Relaxed structures from a DFT study of Re on Al's site in AlN (P63mc)

They can include metastable forms, forms that only their symmetry keeps from distorting, and reference structures, such as a clean host or a free molecule. Many lattices were held, and may come from another functional. Learned potentials proposed many of the starting structures, and made any amorphous part.

A supercell with the defect (79 Al, 80 N and 1 Re atoms), relaxed in r2SCAN:
160
Lattice="-12.4285 0 0 6.2142 -5.3817 9.9579 -1.5536 13.4542 0" pbc="T T T"
Al -12.461 1.845 0.026
Al -9.289 1.844 0.026
Al -6.21 1.796 0
Al -3.111 1.798 0
Al -10.875 4.489 -0.001
Al -7.756 4.496 0.006
Al -4.663 4.483 0.004
Al -1.563 4.498 0.001
Al -12.43 7.172 0
Al -9.31 7.16 0.006
Al -6.211 7.175 0.004
Al -3.119 7.163 0.006
Al -10.849 9.813 0.028
Al -1.58 9.814 0.026
Al -7.762 9.862 0.004
Al -4.665 9.863 0.003
Al -9.268 12.561 0.028
Al -6.214 12.56 0.005
Al -3.16 12.562 0.028
N -10.875 -0.897 1.828
N -7.756 -0.893 1.91
N -4.661 -0.896 1.904
N -1.565 -0.893 1.909
N -9.311 1.803 1.908
N -6.212 1.793 1.898
N -3.109 1.795 1.899
N -0.011 1.804 1.908
N -10.876 4.484 1.899
N -7.764 4.489 1.908
N -4.661 4.486 1.905
N -1.556 4.487 1.9
N -9.316 7.169 1.908
N -6.213 7.174 1.907
N -3.113 7.17 1.908
N -0.001 7.173 1.899
N -10.872 9.852 1.909
N -7.764 9.864 1.907
N -4.664 9.865 1.906
N -1.557 9.852 1.908
Al -10.875 0.88 2.446
Al -10.891 11.668 2.448
Al -1.538 11.668 2.448
Al -7.765 0.899 2.497
Al -4.661 0.897 2.493
Al -1.556 0.899 2.496
Al -9.322 3.593 2.495
Al -6.213 3.585 2.491
Al -3.106 3.588 2.491
Al -0.001 3.594 2.497
Al -10.876 6.277 2.489
Al -7.762 6.279 2.505
Al -4.665 6.278 2.503
Al -1.555 6.278 2.491
Al -9.318 8.966 2.495
Al -6.214 8.964 2.501
Al -3.111 8.967 2.495
Al 0 8.966 2.497
Al -7.764 11.659 2.498
Al -4.664 11.659 2.497
N -9.325 -1.791 4.366
N -6.213 -1.792 4.392
N -3.108 -1.792 4.392
N 0.004 -1.792 4.366
N -7.766 0.899 4.392
N -4.66 0.898 4.392
N -1.554 0.899 4.391
N 1.553 0.893 4.365
N -9.324 3.589 4.39
N -6.214 3.583 4.387
N -3.104 3.586 4.389
N 0.001 3.591 4.394
N -7.761 6.281 4.413
N -4.667 6.281 4.412
N -1.552 6.277 4.389
N 1.552 6.278 4.387
N -9.322 8.971 4.388
N -6.214 8.962 4.411
N -3.106 8.971 4.388
N 0 8.968 4.392
Al -7.775 -0.898 4.97
Al -4.66 -0.896 4.983
Al -1.547 -0.898 4.969
Al 1.553 -0.897 4.965
Al -9.328 1.79 4.969
Al -6.214 1.792 4.984
Al -3.106 1.792 4.982
Al 0.005 1.791 4.97
Al -7.768 4.475 4.977
Al -4.66 4.475 4.977
Al -1.554 4.484 4.982
Al 1.553 4.486 4.983
Al -9.329 7.18 4.976
Al -6.214 7.175 5.019
Al -3.1 7.18 4.977
Al 0 7.176 4.98
Al -7.774 9.87 4.978
Al -4.654 9.87 4.978
Al -1.552 9.873 4.971
Al 1.552 9.873 4.971
N -6.228 -3.578 6.867
N -3.094 -3.579 6.868
N 0 -3.586 6.876
N 3.107 -3.585 6.875
N -7.774 -0.895 6.872
N -4.66 -0.898 6.883
N -1.547 -0.896 6.871
N 1.552 -0.898 6.87
N -6.214 1.791 6.883
N -3.104 1.788 6.879
N 0.003 1.793 6.873
N 3.101 1.789 6.871
N -7.77 4.466 6.868
N -4.659 4.466 6.868
N -1.554 4.483 6.883
N 1.554 4.486 6.882
N -9.336 7.183 6.867
N -3.093 7.182 6.867
N 0 7.176 6.877
N -6.214 7.175 6.967
Al -6.221 -1.786 7.466
Al -3.099 -1.787 7.467
Al 0.002 -1.794 7.465
Al 3.104 -1.792 7.464
Al -7.773 0.898 7.464
Al -4.659 0.897 7.471
Al -1.548 0.895 7.465
Al 1.552 0.893 7.465
Al -6.215 3.588 7.47
Al -3.103 3.578 7.472
Al 0.001 3.585 7.469
Al 3.102 3.578 7.468
Al -7.814 6.251 7.455
Al -4.615 6.251 7.456
Al -1.548 6.279 7.47
Al 1.548 6.28 7.471
Al -6.214 9.023 7.458
Al -3.107 8.969 7.466
Al 0 8.971 7.463
Al 3.107 8.971 7.466
N -4.661 -4.281 9.334
N -4.489 6.177 9.333
N 4.488 6.178 9.332
N -1.556 -4.486 9.372
N 1.554 -4.484 9.366
N 4.663 -4.485 9.372
N -6.229 -1.764 9.365
N -3.092 -1.764 9.368
N 0.001 -1.795 9.369
N 3.105 -1.791 9.367
N -4.659 0.901 9.372
N -1.543 0.897 9.367
N 1.548 0.889 9.367
N 4.654 0.905 9.367
N -6.214 3.592 9.373
N -3.089 3.561 9.372
N 0.001 3.583 9.37
N 3.088 3.562 9.369
N -1.531 6.274 9.369
N 1.531 6.275 9.369
Re -6.214 7.177 9.551
